Relaxed point defects in In2N6C3 (P321)

Each is one defect in a periodic cell, named by the atoms that it adds and removes. Nearby atoms may have rearranged, and its site needn't be the most stable one. Unless it was free, the lattice is the bulk crystal's, which may come from another functional.

One interstitial Ag atom (AgC18In12N36), relaxed in r2SCAN with the lattice free:
67
Lattice="0 0.0001 9.6776 5.2485 9.0906 -0.0001 -15.7453 -9.0905 9.6777" pbc="T T T"
In 1.746 3.035 0.018
In 3.463 6.009 0.018
In 5.239 9.084 0.018
N -1.77 -1.007 1.114
N 0.003 2.018 1.114
N 2.007 4.855 1.27
C -0.153 2.035 2.372
C 3.542 7.94 2.372
C 1.822 5.072 2.466
N -0.32 2.026 3.551
N 3.633 7.799 3.551
N 1.692 5.314 3.651
In -1.775 3.051 4.857
In 3.474 6.027 4.857
In -0.01 6.054 4.891
Ag 5.239 9.084 4.857
N -6.677 -1.843 6.126
N -5.469 1.18 6.063
N -3.556 3.763 6.063
N -0.334 4.228 6.126
N 1.733 6.686 6.126
N -1.615 1.279 6.164
C -5.324 0.946 7.249
C -3.426 4.006 7.249
C -6.983 -1.887 7.305
C -1.706 1.138 7.343
C -0.143 3.986 7.305
C 1.848 6.973 7.305
N -8.49 -4.868 8.445
N -5.228 0.677 8.445
N -7.287 -1.867 8.494
N -3.231 -1.864 8.494
N -0.009 3.712 8.494
N -10.494 -2.031 8.6
N -1.77 0.995 8.6
In -8.751 -3.048 9.696
In -6.956 -0.006 9.696
In -3.522 -0.006 9.696
In -1.785 3.069 9.696
N -8.76 -1.03 10.792
N -12.536 -7.237 10.898
N -7.305 -4.184 10.948
N -10.506 -3.725 10.898
N -5.228 -0.69 10.948
N -3.231 1.852 10.898
C -8.668 -0.903 12.05
C -10.64 -3.998 12.087
C -5.324 -0.959 12.143
C -6.983 1.874 12.087
C -3.4 2.105 12.087
C -1.777 4.959 12.143
N -8.591 -0.754 13.228
N -10.831 -4.241 13.266
N -5.469 -1.193 13.329
N -6.677 1.83 13.266
N -3.515 2.392 13.266
N -1.501 4.95 13.329
In -6.977 -0.006 14.535
In -5.258 3.024 14.501
N -11.998 -4.962 15.741
N -10.817 -2.039 15.841
N -8.591 0.741 15.841
C -12.274 -4.971 16.926
C -10.65 -2.047 17.02
C -8.668 0.89 17.02
N -12.554 -4.919 18.122
N -14.008 -8.073 18.278
